Relaxed structures: I4/mcm Ta2Ni(101) on Fddd SrN6(011)

2 cells of Ta2Ni(101) on 1 of SrN6(011), with [010] along [100]; the film is strained by +4.6% and −1.0% in the plane and −1.0% along its normal. The learned potential PET-MAD placed the film on the substrate, for up to three pairs of terminations. DFT then relaxed up to 6 Å on each side of the interface, with the rest of the substrate held and the rest of the film rigid, and the same atoms of each slab alone.

The interface (60 N, 14 Ni, 10 Sr and 28 Ta atoms), relaxed in r2SCAN+rVV10:
112
Lattice="6.1049 0 0 0 8.1949 0 0 0 46.08" pbc="T T F"
N 0.572 3.419 6.686
N 0.952 7.518 6.699
N 1.555 2.915 7.037
N 6.076 7.008 7.047
N 2.568 2.421 7.405
N 5.063 6.509 7.41
Sr 4.594 3.967 8.176
Sr 3.034 8.065 8.174
N 5.193 1.387 8.664
N 2.432 5.483 8.659
N 6.103 0.883 9.193
N 1.526 4.977 9.193
N 0.909 0.357 9.709
N 0.618 4.448 9.711
N 3.942 3.553 10.724
N 3.687 7.644 10.72
N 3.053 3.008 11.252
N 4.577 7.102 11.251
N 2.164 2.49 11.809
N 5.467 6.588 11.809
Sr 0 4.051 12.274
Sr 1.526 8.148 12.274
N 5.467 1.514 12.74
N 2.164 5.611 12.74
N 4.579 0.981 13.298
N 3.053 5.079 13.298
N 3.69 0.425 13.833
N 3.941 4.522 13.833
N 0.638 3.595 14.813
N 0.889 7.692 14.813
N 1.526 3.038 15.348
N 0 7.136 15.348
N 2.415 2.506 15.906
N 5.216 6.604 15.906
Sr 4.579 4.066 16.372
Sr 3.053 8.164 16.372
N 5.216 1.529 16.837
N 2.415 5.627 16.837
N 0 0.997 17.396
N 1.526 5.094 17.396
N 0.889 0.44 17.93
N 0.638 4.538 17.93
N 3.941 3.611 18.911
N 3.69 7.708 18.911
N 3.053 3.054 19.445
N 4.579 7.151 19.445
N 2.164 2.522 20.004
N 5.467 6.619 20.004
Sr 0 4.082 20.469
Sr 1.526 8.179 20.469
N 5.421 1.542 20.831
N 2.143 5.637 21.088
N 4.534 1.121 21.477
N 3.028 5.027 21.555
N 3.902 4.388 21.999
N 3.644 0.688 22.102
N 0.721 3.303 22.986
N 0.847 7.99 22.993
N 6.025 7.338 23.28
N 5.11 6.684 23.611
N 1.528 2.862 23.705
N 2.321 2.462 24.487
Sr 4.801 4.303 24.462
Sr 3.079 8.047 24.719
N 2.242 5.194 25.285
N 1.421 6.161 25.394
N 5.207 0.519 25.959
N 0.274 0.867 26.512
N 4.251 3.226 26.632
Ta 2.297 3.568 26.609
Ta 0.063 6.897 26.65
N 0.584 4.729 27.194
Ta 4.647 1.58 27.774
Ta 1.646 0.804 27.947
Ta 4.652 4.802 27.938
Ni 3.774 7.267 28.149
Ni 0.589 3.265 28.416
Ta 1.719 5.772 28.63
Ta 5.774 7.385 29.716
Ta 2.78 3.184 29.768
Ni 0.587 1.644 30.071
Ni 3.762 5.724 30.112
Ta 2.767 0.05 30.44
Ta 5.781 4.145 30.579
Ta 4.668 1.674 31.64
Ta 1.628 5.81 31.637
Ni 0.637 0.088 31.96
Ni 3.674 4.197 31.989
Ta 1.619 2.6 32.322
Ta 4.671 6.698 32.322
Ta 2.728 0.139 33.504
Ta 5.78 4.236 33.504
Ni 3.716 2.638 33.85
Ni 0.664 6.736 33.85
Ta 5.786 1.042 34.203
Ta 2.733 5.139 34.203
Ta 1.614 2.677 35.355
Ta 4.666 6.775 35.355
Ni 3.699 1.063 35.728
Ni 0.646 5.16 35.728
Ta 4.676 3.564 36.049
Ta 1.624 7.662 36.049
Ta 5.746 1.048 37.335
Ta 2.694 5.145 37.335
Ni 0.677 3.616 37.622
Ni 3.729 7.713 37.622
Ta 2.719 2.032 37.854
Ta 5.772 6.129 37.854
Ta 4.724 3.618 38.858
Ta 1.671 7.715 38.858
Ni 0.722 1.867 39.353
Ni 3.775 5.965 39.353

The slab of Fddd SrN6(011) alone (60 N and 10 Sr atoms), relaxed in r2SCAN+rVV10:
70
Lattice="6.1049 0 0 0 8.1949 0 0 0 34.56" pbc="T T F"
N 0.572 3.419 6.712
N 0.952 7.518 6.724
N 1.555 2.915 7.062
N 6.076 7.008 7.072
N 2.568 2.421 7.431
N 5.063 6.509 7.435
Sr 4.594 3.967 8.201
Sr 3.034 8.065 8.199
N 5.193 1.387 8.689
N 2.432 5.483 8.684
N 6.103 0.883 9.219
N 1.526 4.977 9.218
N 0.909 0.357 9.734
N 0.618 4.448 9.736
N 3.942 3.553 10.749
N 3.687 7.644 10.746
N 3.053 3.008 11.278
N 4.577 7.102 11.276
N 2.164 2.49 11.834
N 5.467 6.588 11.834
Sr 0 4.051 12.3
Sr 1.526 8.148 12.3
N 5.467 1.514 12.765
N 2.164 5.611 12.765
N 4.579 0.981 13.324
N 3.053 5.079 13.324
N 3.69 0.425 13.858
N 3.941 4.522 13.858
N 0.638 3.595 14.839
N 0.889 7.692 14.839
N 1.526 3.038 15.373
N 0 7.136 15.373
N 2.415 2.506 15.932
N 5.216 6.604 15.932
Sr 4.579 4.066 16.397
Sr 3.053 8.164 16.397
N 5.216 1.529 16.863
N 2.415 5.627 16.863
N 0 0.997 17.421
N 1.526 5.094 17.421
N 0.889 0.44 17.956
N 0.638 4.538 17.956
N 3.941 3.611 18.936
N 3.69 7.708 18.936
N 3.053 3.054 19.471
N 4.579 7.151 19.471
N 2.164 2.522 20.029
N 5.467 6.619 20.029
Sr 0 4.082 20.495
Sr 1.526 8.179 20.495
N 2.156 5.64 20.88
N 5.469 1.548 21.005
N 4.58 0.997 21.537
N 3.061 5.17 21.454
N 3.968 4.678 22.007
N 3.697 0.426 22.052
N 0.598 3.73 23.108
N 0.916 7.642 23.057
N 1.567 3.188 23.488
N 6.102 7.207 23.643
N 2.526 2.665 23.91
N 5.185 6.78 24.236
Sr 4.513 4.242 24.513
Sr 2.978 0.192 24.6
N 5.301 1.558 25.214
N 0.3 1.379 25.459
N 2.55 5.689 25.467
N 2.032 6.482 26.128
N 5.778 4.652 26.818
N 0.129 5.291 27.603

The strained slab of I4/mcm Ta2Ni(101) alone (14 Ni and 28 Ta atoms), relaxed in r2SCAN+rVV10:
42
Lattice="6.1049 0 0 0 8.1949 0 0 0 25.6" pbc="T T F"
Ta 2.701 3.114 6.651
Ta 5.753 7.212 6.651
Ta 1.69 0.591 7.586
Ta 4.743 4.689 7.586
Ni 0.618 3.107 7.787
Ni 3.671 7.204 7.787
Ta 4.681 1.55 8.053
Ta 1.629 5.648 8.054
Ta 2.744 3.177 9.361
Ta 5.796 7.274 9.361
Ni 0.649 1.569 9.672
Ni 3.702 5.666 9.672
Ta 5.8 4.033 10.069
Ta 2.747 8.13 10.069
Ta 4.665 1.611 11.2
Ta 1.612 5.709 11.2
Ni 0.63 0.026 11.57
Ni 3.682 4.123 11.57
Ta 1.609 2.521 11.917
Ta 4.661 6.618 11.917
Ta 2.717 0.059 13.099
Ta 5.77 4.157 13.099
Ni 3.706 2.558 13.445
Ni 0.653 6.656 13.445
Ta 5.776 0.962 13.798
Ta 2.723 5.06 13.798
Ta 1.603 2.598 14.95
Ta 4.656 6.695 14.95
Ni 3.688 0.983 15.323
Ni 0.636 5.08 15.323
Ta 4.666 3.484 15.644
Ta 1.614 7.582 15.644
Ta 5.736 0.968 16.93
Ta 2.683 5.066 16.93
Ni 0.667 3.536 17.217
Ni 3.719 7.633 17.217
Ta 2.709 1.952 17.449
Ta 5.761 6.049 17.449
Ta 4.713 3.538 18.453
Ta 1.661 7.635 18.453
Ni 0.712 1.788 18.948
Ni 3.764 5.885 18.948

The interface (60 N, 14 Ni, 10 Sr and 28 Ta atoms), relaxed in r2SCAN+rVV10:
112
Lattice="6.1049 0 0 0 8.1949 0 0 0 46.08" pbc="T T F"
N 0.572 3.419 6.931
N 0.952 7.518 6.944
N 1.555 2.915 7.282
N 6.076 7.008 7.291
N 2.568 2.421 7.65
N 5.063 6.509 7.655
Sr 4.594 3.967 8.421
Sr 3.034 8.065 8.418
N 5.193 1.387 8.909
N 2.432 5.483 8.904
N 6.103 0.883 9.438
N 1.526 4.977 9.437
N 0.909 0.357 9.954
N 0.618 4.448 9.955
N 3.942 3.553 10.968
N 3.687 7.644 10.965
N 3.053 3.008 11.497
N 4.577 7.102 11.495
N 2.164 2.49 12.054
N 5.467 6.588 12.054
Sr 0 4.051 12.519
Sr 1.526 8.148 12.519
N 5.467 1.514 12.984
N 2.164 5.611 12.984
N 4.579 0.981 13.543
N 3.053 5.079 13.543
N 3.69 0.425 14.078
N 3.941 4.522 14.078
N 0.638 3.595 15.058
N 0.889 7.692 15.058
N 1.526 3.038 15.592
N 0 7.136 15.592
N 2.415 2.506 16.151
N 5.216 6.604 16.151
Sr 4.579 4.066 16.616
Sr 3.053 8.164 16.616
N 5.216 1.529 17.082
N 2.415 5.627 17.082
N 0 0.997 17.64
N 1.526 5.094 17.64
N 0.889 0.44 18.175
N 0.638 4.538 18.175
N 3.941 3.611 19.155
N 3.69 7.708 19.155
N 3.053 3.054 19.69
N 4.579 7.151 19.69
N 2.164 2.522 20.248
N 5.467 6.619 20.248
Sr 0 4.082 20.714
Sr 1.526 8.179 20.714
N 2.211 5.638 21.058
N 5.509 1.55 21.291
N 3.068 5.127 21.671
N 4.564 1.056 21.776
N 3.622 0.545 22.247
N 3.924 4.587 22.263
N 0.725 3.959 23.276
N 0.948 7.412 23.323
N 6.056 7.066 23.834
N 1.544 3.371 23.863
N 5.072 6.746 24.391
N 2.344 2.798 24.51
N 5.407 1.614 24.715
Sr 3.018 0.276 24.812
Sr 4.62 4.171 24.846
N 6.091 1.039 25.481
N 0.658 0.433 26.257
N 0.259 4.077 26.676
N 3.355 4.9 27.206
N 3.29 6.382 27.213
Ta 1.942 3.392 27.427
Ta 4.981 7.56 27.564
Ni 0.691 5.718 27.691
Ni 3.829 1.574 27.793
Ta 1.818 8.114 28.129
Ta 5.012 3.864 28.152
Ta 3.011 5.721 29.244
Ta 6.07 1.5 29.476
Ni 0.987 4.04 29.642
Ni 3.959 8.164 29.695
Ta 2.958 2.397 30.039
Ta 6.055 6.504 29.961
Ta 4.902 4.095 31.165
Ta 1.855 8.149 31.182
Ni 3.945 6.581 31.522
Ni 0.889 2.515 31.576
Ta 4.907 0.877 31.926
Ta 1.872 4.999 31.888
Ta 2.994 2.551 33.074
Ta 6.047 6.649 33.074
Ni 0.93 0.953 33.42
Ni 3.983 5.05 33.42
Ta 6.053 3.454 33.773
Ta 3 7.552 33.773
Ta 4.949 0.981 34.931
Ta 1.897 5.079 34.931
Ni 3.966 3.483 35.297
Ni 0.914 7.581 35.297
Ta 1.871 1.899 35.629
Ta 4.923 5.996 35.629
Ta 6.065 3.557 36.834
Ta 3.013 7.654 36.834
Ni 3.977 1.912 37.142
Ni 0.924 6.01 37.142
Ta 6.056 0.315 37.518
Ta 3.003 4.412 37.518
Ta 1.856 1.944 38.557
Ta 4.909 6.041 38.557
Ni 3.896 0.323 39.041
Ni 0.843 4.42 39.041
Ta 4.982 2.727 39.162
Ta 1.929 6.825 39.162

The strained slab of I4/mcm Ta2Ni(101) alone (14 Ni and 28 Ta atoms), relaxed in r2SCAN+rVV10:
42
Lattice="6.1049 0 0 0 8.1949 0 0 0 25.6" pbc="T T F"
Ta 1.815 3.132 7.044
Ta 4.869 7.229 7.044
Ni 3.861 1.479 7.144
Ni 0.81 5.576 7.144
Ta 4.855 3.943 7.632
Ta 1.803 8.04 7.633
Ta 6.009 1.464 8.687
Ta 2.957 5.561 8.687
Ni 0.858 3.982 9.057
Ni 3.91 8.079 9.056
Ta 2.959 2.365 9.378
Ta 6.011 6.462 9.378
Ta 4.863 4.034 10.582
Ta 1.811 8.132 10.582
Ni 0.846 2.429 10.921
Ni 3.899 6.527 10.921
Ta 4.886 0.805 11.277
Ta 1.834 4.903 11.277
Ta 2.948 2.471 12.453
Ta 6 6.569 12.453
Ni 0.884 0.873 12.799
Ni 3.937 4.971 12.799
Ta 6.006 3.375 13.152
Ta 2.954 7.472 13.152
Ta 4.903 0.901 14.31
Ta 1.851 4.999 14.31
Ni 3.92 3.404 14.676
Ni 0.868 7.501 14.676
Ta 1.825 1.819 15.008
Ta 4.877 5.916 15.008
Ta 6.019 3.477 16.213
Ta 2.966 7.574 16.213
Ni 3.93 1.833 16.521
Ni 0.878 5.93 16.521
Ta 6.01 0.235 16.897
Ta 2.957 4.333 16.897
Ta 1.81 1.864 17.936
Ta 4.862 5.962 17.936
Ni 3.85 0.243 18.42
Ni 0.797 4.341 18.42
Ta 4.935 2.648 18.541
Ta 1.883 6.745 18.541
